Relaxed surfaces of Li4Mn11O24 (C2/m)

Miller indices refer to the conventional cell with roughly a = 9.8 Å, b = 17.1 Å, c = 5.8 Å, beta = 124.4°. A slab's termination, or an adsorbate's site, needn't be the most stable one. Unless it was free, the lattice is the bulk crystal's, which may come from another functional.

A (110) slab (8 Li, 22 Mn and 48 O atoms, net moment 66 μB), relaxed in r2SCAN+U with the first 36 atoms held:
78
Lattice="5.8861 0 0 2.8102 9.47 0 0 0 29.9205" pbc="T T F"
O 7.283 7.292 11.776
O 5.943 2.601 11.898
O 2.559 2.65 12.001
O 3.958 7.411 12.027
Mn 1.226 1.331 12.479
Mn 2.677 6.044 12.521
O 1.44 4.716 13.016
O 2.814 9.453 13.009
O 2.534 0.061 13.242
O 3.915 4.82 13.235
Mn 2.677 3.473 13.739
Mn 4.083 8.208 13.739
O 1.44 2.127 14.243
O 2.821 6.885 14.236
O 3.915 2.231 14.462
O 5.351 6.963 14.469
Mn 2.677 0.902 14.957
Mn 4.129 5.616 14.999
O 2.796 4.297 15.477
O 4.207 9.006 15.451
O 5.298 4.346 15.58
O 6.768 9.125 15.702
Mn 4.129 3.092 16.195
Mn 5.488 7.738 16.206
Li 2.545 7.809 16.172
Li 6.941 4.768 16.472
O 4.101 6.571 16.596
O 2.821 1.697 16.694
O 5.351 1.829 16.903
O 6.874 6.697 16.862
Mn 4.083 0.475 17.404
O 4.101 3.723 17.946
O 5.624 8.591 17.905
O 8.154 8.723 18.113
O 6.874 3.849 18.211
Li 4.034 5.651 18.335
O 5.717 3.354 7.196
Mn 4.599 2.098 7.857
O 5.644 0.766 8.245
O 3.21 0.911 8.217
O 7.231 5.51 8.4
Mn 6.018 4.216 8.776
Mn 7.104 9.109 8.991
Li 1.477 1.167 9.103
Li 2.855 4.36 9.117
O 4.404 3.213 9.231
O 5.951 7.765 9.41
O 1.343 3.143 9.562
O 2.539 7.842 9.565
Mn 7.146 6.486 9.99
O 5.915 5.096 10.486
O 4.381 0.287 10.668
O 2.547 5.234 10.811
O 1.265 0.365 10.892
Li 4.289 2.245 11.028
Mn 1.226 3.868 11.302
Li 5.621 8.527 11.301
Mn 2.689 8.657 11.282
Li 2.518 2.557 18.645
Mn 5.47 2.663 18.597
Mn 6.86 7.365 18.606
O 4.207 1.304 19.103
O 5.668 6.097 19.213
O 2.309 6.105 19.295
O 0.874 1.451 19.415
Mn 6.815 4.826 19.761
Mn 5.546 0.045 19.933
O 5.559 3.513 20.338
O 7.108 8.168 20.36
O 2.236 3.543 20.517
O 3.654 8.245 20.568
Mn 2.551 6.933 20.954
Mn 0.799 2.282 21.153
O 7.032 5.626 21.525
O 5.607 0.959 21.55
O 3.535 5.723 21.927
Mn 2.33 4.404 22.098
O 1.312 3.049 22.727

A (130) slab (12 Li, 33 Mn and 72 O atoms, net moment 99 μB), relaxed in r2SCAN+U with the first 52 atoms held:
117
Lattice="5.8861 0 0 2.5446 14.8744 0 0 0 28.7995" pbc="T T F"
Li 4.034 10.794 11.806
O 5.897 1.607 12.298
O 1.397 4.051 12.31
O 2.821 6.545 12.327
O 7.061 13.993 12.305
O 5.351 6.762 12.443
O 4.101 8.924 12.418
O 5.677 11.602 12.374
O 2.293 11.695 12.44
O 3.649 14.191 12.444
O 2.541 1.79 12.462
O 3.958 4.279 12.47
O 6.874 9.164 12.587
Li 5.62 3.365 13.527
Mn 4.083 5.831 13.546
Mn 5.488 8.341 13.502
Mn 6.847 10.782 13.505
Mn 2.412 13.268 13.546
Mn 1.319 0.879 13.587
Mn 2.677 3.32 13.591
Li 2.545 8.296 13.566
O 1.291 2.497 14.506
O 2.814 4.9 14.649
O 4.207 7.383 14.623
O 5.624 9.871 14.631
O 7.061 12.344 14.648
O 2.488 0.06 14.718
O 4.064 2.737 14.675
O 8.417 14.841 14.653
O 5.344 5.116 14.766
O 6.768 7.61 14.783
O 2.268 10.054 14.795
O 3.649 12.543 14.788
Li 4.131 0.867 15.287
Mn 4.036 4.149 15.888
Mn 5.488 6.664 15.886
Mn 6.893 9.148 15.88
Mn 2.412 11.631 15.874
Mn 3.863 14.146 15.872
Li 1.224 2.554 16.473
O 2.867 3.361 17.041
O 4.25 5.752 16.971
O 5.631 8.241 16.964
O 7.017 10.685 16.976
O 2.555 13.179 16.993
O 1.291 0.683 17.084
O 5.369 3.454 17.106
O 6.725 5.951 17.111
O 2.275 8.424 17.129
O 3.692 10.913 17.136
O 5.086 13.395 17.11
O 4.064 0.924 17.253
Li 4.091 4.238 7.208
O 5.728 0.029 7.827
O 5.817 4.728 7.813
O 2.568 5.098 7.825
O 3.954 7.509 7.825
O 4.556 2.496 7.869
O 5.684 9.816 7.909
O 7.095 12.339 7.906
O 1.39 2.516 7.977
Mn 5.828 1.636 8.744
Mn 1.224 4.174 8.767
Mn 7.161 13.913 8.822
Mn 2.848 6.559 8.858
Mn 4.389 8.977 8.855
Mn 5.811 11.353 8.863
Li 3.033 1.879 9.071
Li 2.666 11.608 9.102
O 4.211 10.7 9.616
O 4.516 0.68 9.868
O 2.882 8.196 9.948
O 5.737 13.036 9.861
O 5.932 3.19 9.954
O 1.463 5.695 9.957
O 1.18 0.945 10.135
O 3.96 5.881 10.142
O 5.405 8.212 10.107
O 7.019 10.889 10.117
O 2.56 3.43 10.152
O 2.367 13.307 10.157
Li 7.072 8.999 10.66
Mn 5.763 0.051 11.218
Mn 1.274 2.509 11.188
Mn 2.661 4.979 11.211
Mn 4.126 7.51 11.215
Mn 6.846 12.391 11.235
Li 5.386 10.056 18.137
Mn 2.685 0.093 18.153
Mn 4.048 2.538 18.162
Mn 5.516 5.025 18.199
Mn 3.816 12.446 18.206
Li 5.586 0.076 18.255
Mn 6.933 7.521 18.299
Mn 2.395 9.968 18.292
Li 3.924 7.469 19.046
O 6.898 9.143 19.168
O 2.771 1.654 19.292
O 4.257 4.09 19.342
O 0.89 4.159 19.292
O 5.597 6.563 19.276
O 2.557 11.57 19.299
O 5.194 11.775 19.299
O 3.953 14.021 19.318
O 5.309 1.77 19.438
O 3.791 9.346 19.37
O 6.503 14.281 19.438
O 2.258 6.755 19.451
Mn 5.469 3.347 20.531
Mn 1.262 5.579 20.455
Mn 4.027 10.81 20.498
Mn 5.209 13.364 20.531
Mn 3.94 0.996 20.568
O 4.352 2.396 21.612
O 6.112 4.617 21.623
O 4.367 12.203 21.619
O 5.462 14.787 21.603

A (100) slab (12 Li, 33 Mn and 72 O atoms, net moment 99 μB), relaxed in r2SCAN+U with the first 39 atoms held:
117
Lattice="5.8861 0 0 0 17.1154 0 0 0 25.5622" pbc="T T F"
O 4.101 1.576 11.195
O 4.207 4.267 11.203
O 4.25 7.125 11.221
O 4.25 9.99 11.221
O 4.207 12.849 11.203
O 4.101 15.539 11.195
Mn 5.488 2.798 11.342
Li 2.545 2.876 11.342
Mn 5.488 5.713 11.342
Mn 5.488 8.558 11.342
Mn 5.488 11.403 11.342
Li 2.545 14.239 11.342
Mn 5.488 14.317 11.342
O 0.988 1.576 11.489
O 0.882 4.267 11.481
O 0.839 7.125 11.464
O 0.839 9.99 11.464
O 0.882 12.849 11.481
O 0.988 15.539 11.489
Li 4.034 0 12.373
O 5.624 2.841 13.243
O 5.624 14.274 13.243
Mn 0.961 1.396 13.341
O 5.631 5.687 13.252
O 5.606 8.558 13.265
O 5.631 11.428 13.252
Mn 0.961 15.719 13.341
O 5.677 0 13.361
Mn 1.007 4.279 13.37
Mn 1.053 7.161 13.399
O 2.222 8.558 13.379
Mn 1.053 9.954 13.399
Mn 1.007 12.837 13.37
O 2.293 0 13.475
O 2.268 2.87 13.488
O 2.275 5.717 13.497
O 2.275 11.399 13.497
O 2.268 14.245 13.488
Li 3.865 8.558 14.367
O 1.43 1.436 7.138
O 1.474 4.263 7.062
O 1.474 12.853 7.062
O 1.43 15.679 7.138
O 1.273 6.832 7.153
O 1.273 10.284 7.153
Li 5.708 5.474 7.269
Li 5.708 11.642 7.269
Mn 2.511 0 7.426
O 3.825 1.417 7.449
Mn 2.533 2.84 7.426
Mn 2.54 5.777 7.409
O 3.998 6.877 7.441
O 3.998 10.238 7.441
Mn 2.54 11.338 7.409
Mn 2.533 14.275 7.426
O 3.825 15.699 7.449
O 3.926 4.244 7.454
O 3.926 12.871 7.454
Li 1.196 8.558 8.137
O 2.794 5.695 9.232
O 2.794 11.421 9.232
O 2.759 0 9.273
O 5.293 0 9.315
Mn 4.129 1.392 9.336
O 2.791 2.861 9.256
Mn 4.092 4.27 9.308
Mn 4.042 7.16 9.261
O 2.867 8.558 9.251
Mn 4.042 9.955 9.261
Mn 4.092 12.845 9.308
O 2.791 14.254 9.256
Mn 4.129 15.723 9.336
O 5.351 2.83 9.437
O 5.342 5.672 9.426
O 5.36 8.558 9.398
O 5.342 11.443 9.426
O 5.351 14.286 9.437
Li 1.015 0 10.352
O 1.178 1.393 15.296
O 1.122 4.288 15.263
O 1.033 6.99 15.256
O 1.033 10.126 15.256
O 1.122 12.828 15.263
O 1.178 15.723 15.296
Mn 2.492 0 15.37
Mn 2.399 2.844 15.423
Mn 2.389 5.763 15.412
Mn 2.389 11.352 15.412
Mn 2.399 14.271 15.423
O 3.681 1.454 15.528
Li 5.407 5.659 15.517
O 3.806 6.968 15.488
O 3.806 10.148 15.488
Li 5.407 11.457 15.517
O 3.681 15.662 15.528
O 3.688 4.278 15.569
O 3.688 12.837 15.569
Li 0.975 8.558 16.551
Li 0.538 0 17.049
O 2.439 0 17.265
O 2.468 2.878 17.285
O 2.539 5.762 17.288
Mn 3.873 7.179 17.284
Mn 3.873 9.937 17.284
O 2.539 11.353 17.288
O 2.468 14.238 17.285
Mn 3.819 4.302 17.415
O 5.088 8.558 17.374
Mn 3.819 12.813 17.415
Mn 3.762 1.46 17.537
O 4.982 5.684 17.539
O 2.675 8.558 17.511
O 4.982 11.432 17.539
Mn 3.762 15.655 17.537
O 4.832 2.893 17.912
O 4.832 14.222 17.912
O 4.824 0 17.966
